Relaxed structures from a DFT study of the fcc Cu(111) / 7.5 H atoms per nm² / fcc Cu(111) junction

They can include metastable forms and reference structures, such as a clean host or a free molecule. Learned potentials proposed many of the starting structures, and made any amorphous part.

One of the parted halves (Cu60H), relaxed in r2SCAN with the first 24 atoms held:
61
Lattice="8.7588 0 0 -4.3794 7.5854 0 0 0 32" pbc="T T F"
Cu 0.025 0.001 23.124
Cu 4.405 0.001 23.124
Cu 2.215 1.266 23.124
Cu 6.595 1.266 23.124
Cu 0.025 2.53 23.124
Cu 4.405 2.53 23.124
Cu -2.164 3.794 23.124
Cu 2.215 3.794 23.124
Cu 0.025 5.058 23.124
Cu 4.405 5.058 23.124
Cu -2.164 6.323 23.124
Cu 2.215 6.323 23.124
Cu 2.945 0.001 25.189
Cu 7.325 0.001 25.189
Cu 0.755 1.266 25.189
Cu 5.135 1.266 25.189
Cu -1.434 2.53 25.189
Cu 2.945 2.53 25.189
Cu 0.755 3.794 25.189
Cu 5.135 3.794 25.189
Cu -1.434 5.058 25.189
Cu 2.945 5.058 25.189
Cu -3.624 6.323 25.189
Cu 0.755 6.323 25.189
H -0.715 1.266 15.977
Cu 0.016 0.006 16.912
Cu 6.592 1.266 16.919
Cu 0.016 2.526 16.912
Cu 2.23 1.266 16.981
Cu 4.402 2.534 16.972
Cu -2.182 3.815 16.977
Cu 2.208 3.788 16.969
Cu 0.012 5.056 16.966
Cu 4.391 5.061 16.966
Cu -2.171 6.329 16.969
Cu 2.197 6.302 16.977
Cu 0.023 7.583 16.971
Cu 2.932 0.001 19.014
Cu 7.312 0 19.017
Cu 0.743 1.266 19.018
Cu 5.144 1.266 18.988
Cu -1.447 2.532 19.017
Cu 2.931 2.531 19.014
Cu 0.732 3.776 18.984
Cu 5.124 3.794 19.012
Cu -1.445 5.058 19.012
Cu 2.935 5.059 19.012
Cu -3.647 6.341 18.984
Cu 0.744 6.323 19.012
Cu 1.48 0 21.072
Cu 5.858 0.002 21.071
Cu -0.711 1.266 21.07
Cu 3.675 1.266 21.058
Cu 1.48 2.531 21.072
Cu 5.858 2.53 21.071
Cu -0.708 3.795 21.072
Cu 3.67 3.794 21.065
Cu -2.901 5.063 21.056
Cu 1.478 5.053 21.056
Cu -0.71 6.323 21.064
Cu 3.671 6.322 21.072

One of the parted halves (Cu60H5), relaxed in r2SCAN with the first 24 atoms held:
65
Lattice="8.7588 0 0 -4.3794 7.5854 0 0 0 32" pbc="T T F"
Cu 2.92 0 6.5
Cu 7.299 0 6.5
Cu 0.73 1.264 6.5
Cu 5.109 1.264 6.5
Cu -1.46 2.528 6.5
Cu 2.92 2.528 6.5
Cu 0.73 3.793 6.5
Cu 5.109 3.793 6.5
Cu -1.46 5.057 6.5
Cu 2.92 5.057 6.5
Cu -3.65 6.321 6.5
Cu 0.73 6.321 6.5
Cu 1.46 0 8.564
Cu 5.839 0 8.564
Cu -0.73 1.264 8.564
Cu 3.65 1.264 8.564
Cu 1.46 2.528 8.564
Cu 5.839 2.528 8.564
Cu -0.73 3.793 8.564
Cu 3.65 3.793 8.564
Cu -2.92 5.057 8.564
Cu 1.46 5.057 8.564
Cu -0.73 6.321 8.564
Cu 3.65 6.321 8.564
Cu -0.003 0.005 10.62
Cu 4.379 0.001 10.624
Cu 2.186 1.27 10.62
Cu 6.566 1.263 10.621
Cu -0.001 2.532 10.624
Cu 4.377 2.527 10.621
Cu -2.187 3.796 10.628
Cu 2.194 3.795 10.618
Cu -0.006 5.059 10.625
Cu 4.383 5.058 10.625
Cu -2.188 6.32 10.628
Cu 2.194 6.323 10.618
Cu 2.919 0.016 12.665
Cu 7.298 0.004 12.706
Cu 0.727 1.273 12.688
Cu 5.106 1.262 12.689
Cu 2.921 2.533 12.706
Cu 7.297 2.519 12.666
Cu 0.743 3.788 12.664
Cu 5.101 3.788 12.669
Cu -1.455 5.059 12.729
Cu 2.93 5.061 12.688
Cu 0.743 6.33 12.666
Cu 5.099 6.334 12.668
Cu 5.849 2.554 14.672
Cu -0.728 3.789 14.746
Cu 1.431 5.059 14.666
Cu 5.829 5.062 14.744
Cu -0.726 6.334 14.744
Cu -2.908 7.567 14.671
Cu 5.841 0.014 14.825
Cu -0.726 1.26 14.816
Cu 3.653 1.276 14.818
Cu 1.462 2.52 14.825
Cu 3.636 3.798 14.817
Cu 3.637 6.324 14.818
H 7.306 0.004 15.744
H 2.925 2.534 15.744
H -0.023 2.553 15.708
H 4.399 5.063 15.709
H -0.021 7.569 15.709

One of the parted halves (Cu60), relaxed in r2SCAN with the first 24 atoms held:
60
Lattice="8.7588 0 0 -4.3794 7.5854 0 0 0 32" pbc="T T F"
Cu 0.025 0.001 23.124
Cu 4.405 0.001 23.124
Cu 2.215 1.266 23.124
Cu 6.595 1.266 23.124
Cu 0.025 2.53 23.124
Cu 4.405 2.53 23.124
Cu -2.164 3.794 23.124
Cu 2.215 3.794 23.124
Cu 0.025 5.058 23.124
Cu 4.405 5.058 23.124
Cu -2.164 6.323 23.124
Cu 2.215 6.323 23.124
Cu 2.945 0.001 25.189
Cu 7.325 0.001 25.189
Cu 0.755 1.266 25.189
Cu 5.135 1.266 25.189
Cu -1.434 2.53 25.189
Cu 2.945 2.53 25.189
Cu 0.755 3.794 25.189
Cu 5.135 3.794 25.189
Cu -1.434 5.058 25.189
Cu 2.945 5.058 25.189
Cu -3.624 6.323 25.189
Cu 0.755 6.323 25.189
Cu 0.028 0.006 16.97
Cu 4.407 0.004 16.969
Cu 2.217 1.269 16.97
Cu 6.597 1.269 16.97
Cu 0.027 2.533 16.968
Cu 4.406 2.533 16.97
Cu -2.162 3.797 16.967
Cu 2.217 3.797 16.97
Cu 0.026 5.061 16.968
Cu 4.407 5.062 16.969
Cu -2.162 6.326 16.968
Cu 2.217 6.326 16.969
Cu 2.94 0.003 19.013
Cu 7.319 0.005 19.013
Cu 0.75 1.269 19.013
Cu 5.13 1.267 19.013
Cu -1.439 2.534 19.012
Cu 2.941 2.532 19.014
Cu 0.75 3.797 19.013
Cu 5.13 3.796 19.012
Cu -1.441 5.061 19.013
Cu 2.94 5.061 19.012
Cu -3.63 6.326 19.012
Cu 0.75 6.325 19.012
Cu 1.483 0.003 21.07
Cu 5.862 0.003 21.07
Cu -0.707 1.267 21.07
Cu 3.673 1.267 21.07
Cu 1.483 2.532 21.07
Cu 5.862 2.531 21.069
Cu -0.706 3.796 21.07
Cu 3.673 3.796 21.07
Cu -2.896 5.06 21.069
Cu 1.484 5.06 21.069
Cu -0.707 6.323 21.07
Cu 3.672 6.325 21.069

One of the parted halves (Cu60H4), relaxed in r2SCAN with the first 24 atoms held:
64
Lattice="8.7588 0 0 -4.3794 7.5854 0 0 0 32" pbc="T T F"
Cu 2.92 0 6.5
Cu 7.299 0 6.5
Cu 0.73 1.264 6.5
Cu 5.109 1.264 6.5
Cu -1.46 2.528 6.5
Cu 2.92 2.528 6.5
Cu 0.73 3.793 6.5
Cu 5.109 3.793 6.5
Cu -1.46 5.057 6.5
Cu 2.92 5.057 6.5
Cu -3.65 6.321 6.5
Cu 0.73 6.321 6.5
Cu 1.46 0 8.564
Cu 5.839 0 8.564
Cu -0.73 1.264 8.564
Cu 3.65 1.264 8.564
Cu 1.46 2.528 8.564
Cu 5.839 2.528 8.564
Cu -0.73 3.793 8.564
Cu 3.65 3.793 8.564
Cu -2.92 5.057 8.564
Cu 1.46 5.057 8.564
Cu -0.73 6.321 8.564
Cu 3.65 6.321 8.564
Cu 4.381 0 10.623
Cu 8.751 0.005 10.624
Cu 2.191 1.27 10.615
Cu 6.568 1.259 10.625
Cu -0.002 2.53 10.622
Cu 4.376 2.53 10.617
Cu -2.191 3.799 10.625
Cu 2.191 3.791 10.614
Cu -0.007 5.054 10.623
Cu 4.381 5.058 10.624
Cu -2.183 6.319 10.624
Cu 2.197 6.325 10.623
Cu 2.924 0.016 12.675
Cu 7.3 0.001 12.738
Cu 0.742 1.276 12.675
Cu 5.097 1.272 12.675
Cu 2.921 2.532 12.715
Cu 7.295 2.53 12.651
Cu 0.744 3.784 12.673
Cu 5.099 3.79 12.676
Cu 2.926 5.047 12.674
Cu -1.455 5.059 12.736
Cu -3.647 6.327 12.652
Cu 0.734 6.319 12.652
Cu 5.861 2.531 14.673
Cu 1.445 5.08 14.669
Cu -2.935 7.566 14.672
Cu 5.831 0.01 14.752
Cu -0.721 1.268 14.753
Cu 3.645 1.273 14.832
Cu 1.466 2.529 14.838
Cu -0.721 3.793 14.751
Cu 3.644 3.789 14.829
Cu 5.832 5.052 14.752
Cu -0.734 6.334 14.754
Cu 3.644 6.314 14.755
H -0.035 2.532 15.696
H 4.391 5.084 15.699
H 0.012 7.564 15.7
H 2.923 2.531 15.766

One of the parted halves (Cu60H), relaxed in r2SCAN with the first 24 atoms held:
61
Lattice="8.7588 0 0 -4.3794 7.5854 0 0 0 32" pbc="T T F"
Cu 0.025 0.001 23.124
Cu 4.405 0.001 23.124
Cu 2.215 1.266 23.124
Cu 6.595 1.266 23.124
Cu 0.025 2.53 23.124
Cu 4.405 2.53 23.124
Cu -2.164 3.794 23.124
Cu 2.215 3.794 23.124
Cu 0.025 5.058 23.124
Cu 4.405 5.058 23.124
Cu -2.164 6.323 23.124
Cu 2.215 6.323 23.124
Cu 2.945 0.001 25.189
Cu 7.325 0.001 25.189
Cu 0.755 1.266 25.189
Cu 5.135 1.266 25.189
Cu -1.434 2.53 25.189
Cu 2.945 2.53 25.189
Cu 0.755 3.794 25.189
Cu 5.135 3.794 25.189
Cu -1.434 5.058 25.189
Cu 2.945 5.058 25.189
Cu -3.624 6.323 25.189
Cu 0.755 6.323 25.189
H 3.668 3.794 15.987
Cu 4.399 2.535 16.92
Cu 2.215 3.794 16.928
Cu 4.4 5.055 16.918
Cu 0.017 0.001 16.973
Cu 4.396 0.004 16.972
Cu 2.202 1.246 16.984
Cu 6.592 1.272 16.975
Cu 0.027 2.527 16.977
Cu -2.145 3.794 16.985
Cu 0.026 5.063 16.977
Cu -2.167 6.317 16.974
Cu 2.202 6.344 16.983
Cu 2.938 0.001 19.018
Cu 7.318 0.004 19.018
Cu 0.749 1.268 19.018
Cu 5.116 1.284 18.989
Cu -1.443 2.531 19.018
Cu 2.938 2.528 19.025
Cu 0.767 3.796 18.995
Cu 5.127 3.794 19.023
Cu -1.446 5.06 19.019
Cu 2.937 5.062 19.022
Cu 0.747 6.323 19.017
Cu 5.115 6.305 18.989
Cu 5.858 0.007 21.06
Cu -0.708 1.267 21.068
Cu 3.673 1.264 21.075
Cu 1.48 2.531 21.074
Cu 5.861 2.529 21.074
Cu -0.703 3.795 21.062
Cu 3.67 3.795 21.073
Cu -2.898 5.06 21.075
Cu 1.48 5.059 21.073
Cu -0.708 6.322 21.068
Cu 3.672 6.325 21.074
Cu -2.901 7.582 21.06

One of the parted halves (Cu60H2), relaxed in r2SCAN with the first 24 atoms held:
62
Lattice="8.7588 0 0 -4.3794 7.5854 0 0 0 32" pbc="T T F"
Cu 2.92 0 6.5
Cu 7.299 0 6.5
Cu 0.73 1.264 6.5
Cu 5.109 1.264 6.5
Cu -1.46 2.528 6.5
Cu 2.92 2.528 6.5
Cu 0.73 3.793 6.5
Cu 5.109 3.793 6.5
Cu -1.46 5.057 6.5
Cu 2.92 5.057 6.5
Cu -3.65 6.321 6.5
Cu 0.73 6.321 6.5
Cu 1.46 0 8.564
Cu 5.839 0 8.564
Cu -0.73 1.264 8.564
Cu 3.65 1.264 8.564
Cu 1.46 2.528 8.564
Cu 5.839 2.528 8.564
Cu -0.73 3.793 8.564
Cu 3.65 3.793 8.564
Cu -2.92 5.057 8.564
Cu 1.46 5.057 8.564
Cu -0.73 6.321 8.564
Cu 3.65 6.321 8.564
Cu 0.01 0 10.612
Cu 4.384 0.001 10.623
Cu 2.194 1.264 10.623
Cu 6.573 1.267 10.611
Cu 0.006 2.528 10.622
Cu 4.38 2.525 10.636
Cu -2.182 3.791 10.62
Cu 2.2 3.797 10.62
Cu 0.006 5.062 10.619
Cu 4.386 5.056 10.625
Cu -2.184 6.315 10.637
Cu 2.196 6.323 10.625
Cu 2.931 0 12.67
Cu 7.323 0.019 12.669
Cu 0.73 1.259 12.687
Cu 5.133 1.256 12.686
Cu -1.444 2.515 12.689
Cu 2.908 2.53 12.693
Cu 0.743 3.797 12.664
Cu 5.123 3.792 12.67
Cu -1.434 5.036 12.696
Cu 2.935 5.07 12.691
Cu -3.65 6.325 12.688
Cu 0.752 6.331 12.687
Cu 3.66 1.264 14.706
Cu 5.815 2.552 14.704
Cu 3.649 3.802 14.712
Cu -2.912 5.057 14.71
Cu 1.468 5.056 14.704
Cu -0.708 6.319 14.711
Cu -2.874 7.567 14.704
Cu 5.861 0.011 14.764
Cu 1.463 2.523 14.762
Cu -0.725 3.786 14.771
Cu 3.662 6.337 14.769
Cu -0.722 1.263 14.851
H 0.028 2.558 15.722
H 2.913 7.558 15.734

One of the parted halves (Cu60H3), relaxed in r2SCAN with the first 24 atoms held:
63
Lattice="8.7588 0 0 -4.3794 7.5854 0 0 0 32" pbc="T T F"
Cu 0.025 0.001 23.124
Cu 4.405 0.001 23.124
Cu 2.215 1.266 23.124
Cu 6.595 1.266 23.124
Cu 0.025 2.53 23.124
Cu 4.405 2.53 23.124
Cu -2.164 3.794 23.124
Cu 2.215 3.794 23.124
Cu 0.025 5.058 23.124
Cu 4.405 5.058 23.124
Cu -2.164 6.323 23.124
Cu 2.215 6.323 23.124
Cu 2.945 0.001 25.189
Cu 7.325 0.001 25.189
Cu 0.755 1.266 25.189
Cu 5.135 1.266 25.189
Cu -1.434 2.53 25.189
Cu 2.945 2.53 25.189
Cu 0.755 3.794 25.189
Cu 5.135 3.794 25.189
Cu -1.434 5.058 25.189
Cu 2.945 5.058 25.189
Cu -3.624 6.323 25.189
Cu 0.755 6.323 25.189
H 5.887 2.539 15.992
H 2.914 2.56 15.951
H -2.917 7.564 15.992
Cu 4.39 2.524 16.85
Cu 0.023 0.021 16.937
Cu 2.218 1.269 16.861
Cu 6.583 1.275 16.936
Cu -2.188 3.803 16.932
Cu 2.212 3.788 16.936
Cu -2.173 6.33 16.932
Cu 0.003 2.554 17.005
Cu 0.021 5.057 16.989
Cu 4.388 5.085 17.004
Cu 2.211 6.321 16.984
Cu 0.041 7.55 17.002
Cu 2.933 0.017 19.012
Cu 7.326 0.027 18.978
Cu 0.759 1.278 19.013
Cu 5.114 1.276 19.011
Cu -1.438 2.536 19.036
Cu 2.948 2.515 19.007
Cu 0.758 3.796 19.013
Cu 5.113 3.788 19.012
Cu -1.471 5.063 18.977
Cu 2.932 5.051 19.009
Cu -3.636 6.323 19.033
Cu 0.745 6.327 19.029
Cu 1.479 0.002 21.068
Cu 5.865 0.007 21.061
Cu -0.706 1.267 21.076
Cu 3.671 1.265 21.085
Cu 1.481 2.532 21.071
Cu 5.86 2.531 21.067
Cu -0.706 3.802 21.064
Cu 3.668 3.796 21.071
Cu -2.899 5.056 21.077
Cu 1.48 5.063 21.068
Cu -0.714 6.32 21.062
Cu 3.662 6.327 21.061
